Relaxed structures: P6/mmm MgB2(0001) on Fm-3m Yb(100)

5 cells of MgB2(0001) on 3 of Yb(100), with [1-100] along [001]; the film is strained by +4.6% and +0.7% in the plane and −0.4% along its normal. The learned potential PET-MAD placed the film on the substrate, for up to three pairs of terminations. DFT then relaxed up to 6 Å on each side of the interface, with the rest of the substrate held and the rest of the film rigid, and the same atoms of each slab alone.

The interface (40 B, 20 Mg and 15 Yb atoms), relaxed in r2SCAN+rVV10:
75
Lattice="3.7827 3.7827 0 -7.5654 3.7827 0 0 0 40.32" pbc="T T F"
Yb -3.783 3.774 7.318
Yb 0 3.774 7.318
Yb -3.783 7.557 7.318
Yb -1.894 1.887 10.128
Yb -5.676 5.67 10.128
Yb -1.894 5.67 10.128
Yb 0 0 12.983
Yb -3.783 3.783 12.983
Yb 0 3.783 12.983
Yb -1.882 5.677 15.55
Yb -1.883 1.896 15.698
Yb -5.664 5.677 15.698
Yb -3.76 3.788 18.481
Yb -0.454 4.255 18.549
Yb -3.284 7.101 18.55
B -5.035 2.535 20.293
B -2.482 5.039 20.293
B -3.21 1.99 20.376
B -1.976 3.274 20.387
B -5.54 4.3 20.389
B -4.306 5.584 20.377
B 0.273 1.073 20.508
B -0.223 2.719 20.507
B 2.748 3.519 20.51
B 1.085 4.055 20.509
Mg -3.758 3.787 22.125
Mg -1.497 1.53 22.199
Mg 1.548 2.261 22.2
Mg -0.75 4.564 22.155
Mg -2.98 6.794 22.156
B 0.295 0.981 23.925
B -3.268 2.049 23.91
B -5.003 2.503 23.899
B -0.242 2.811 23.924
B -1.978 3.263 23.911
B 2.791 3.557 23.923
B 1.044 4.018 23.924
B -5.535 4.312 23.913
B -2.51 5.072 23.898
B -4.245 5.526 23.909
Mg -1.487 1.518 25.664
Mg 1.54 2.274 25.664
Mg -3.756 3.787 25.664
Mg -0.73 4.544 25.664
Mg -3 6.814 25.664
B 0.275 1.011 27.4
B -3.248 2.024 27.402
B -5.02 2.525 27.4
B -0.222 2.781 27.402
B -1.994 3.281 27.4
B 2.804 3.538 27.402
B 1.032 4.038 27.4
B -5.518 4.294 27.402
B -2.492 5.051 27.402
B -4.264 5.551 27.4
Mg -1.488 1.52 29.084
Mg 1.538 2.277 29.084
Mg -3.758 3.79 29.084
Mg -0.731 4.546 29.084
Mg -3.001 6.816 29.084
B 0.275 1.012 30.821
B -3.249 2.025 30.825
B -5.021 2.525 30.821
B -0.223 2.782 30.825
B -1.995 3.281 30.821
B 2.803 3.538 30.825
B 1.031 4.038 30.821
B -5.519 4.295 30.825
B -2.493 5.052 30.825
B -4.265 5.551 30.821
Mg -1.488 1.519 32.419
Mg 1.538 2.275 32.419
Mg -3.757 3.788 32.419
Mg -0.731 4.545 32.419
Mg -3.001 6.815 32.419

The strained slab of P6/mmm MgB2(0001) alone (40 B and 20 Mg atoms), relaxed in r2SCAN+rVV10:
60
Lattice="3.7827 3.7827 0 -7.5654 3.7827 0 0 0 25.6" pbc="T T F"
B -1.788 2.712 6.743
B -2.641 5.626 6.742
B -3.26 1.996 6.856
B -4.951 2.56 6.856
B -0.154 2.748 6.918
B -4.274 5.589 6.918
B 0.312 0.993 7.019
B 2.823 3.561 7.019
B 1.079 4.015 6.955
B -5.509 4.324 6.955
Mg -3.703 3.807 8.542
Mg -0.725 4.532 8.543
Mg 1.568 2.277 8.623
Mg -1.446 1.474 8.736
Mg -2.983 6.864 8.736
B 0.328 0.997 10.406
B -3.25 2.057 10.358
B -4.961 2.498 10.358
B -0.214 2.821 10.387
B -1.948 3.267 10.353
B 2.808 3.558 10.406
B 1.069 4.01 10.392
B -5.497 4.328 10.392
B -2.48 5.07 10.353
B -4.215 5.516 10.387
Mg -1.458 1.521 12.139
Mg 1.569 2.277 12.139
Mg -3.727 3.79 12.139
Mg -0.701 4.547 12.139
Mg -2.971 6.817 12.139
B 0.305 1.014 13.876
B -3.219 2.027 13.877
B -4.991 2.528 13.876
B -0.193 2.784 13.877
B -1.965 3.284 13.876
B 2.833 3.541 13.877
B 1.061 4.041 13.876
B -5.489 4.297 13.877
B -2.462 5.054 13.877
B -4.235 5.554 13.876
Mg -1.459 1.523 15.56
Mg 1.567 2.28 15.56
Mg -3.729 3.793 15.56
Mg -0.702 4.55 15.56
Mg -2.972 6.819 15.56
B 0.304 1.015 17.297
B -3.22 2.029 17.301
B -4.992 2.528 17.297
B -0.194 2.785 17.301
B -1.966 3.285 17.297
B 2.832 3.542 17.301
B 1.06 4.041 17.297
B -5.49 4.298 17.301
B -2.464 5.055 17.301
B -4.236 5.554 17.297
Mg -1.459 1.522 18.894
Mg 1.568 2.279 18.894
Mg -3.728 3.792 18.894
Mg -0.702 4.548 18.894
Mg -2.972 6.818 18.894
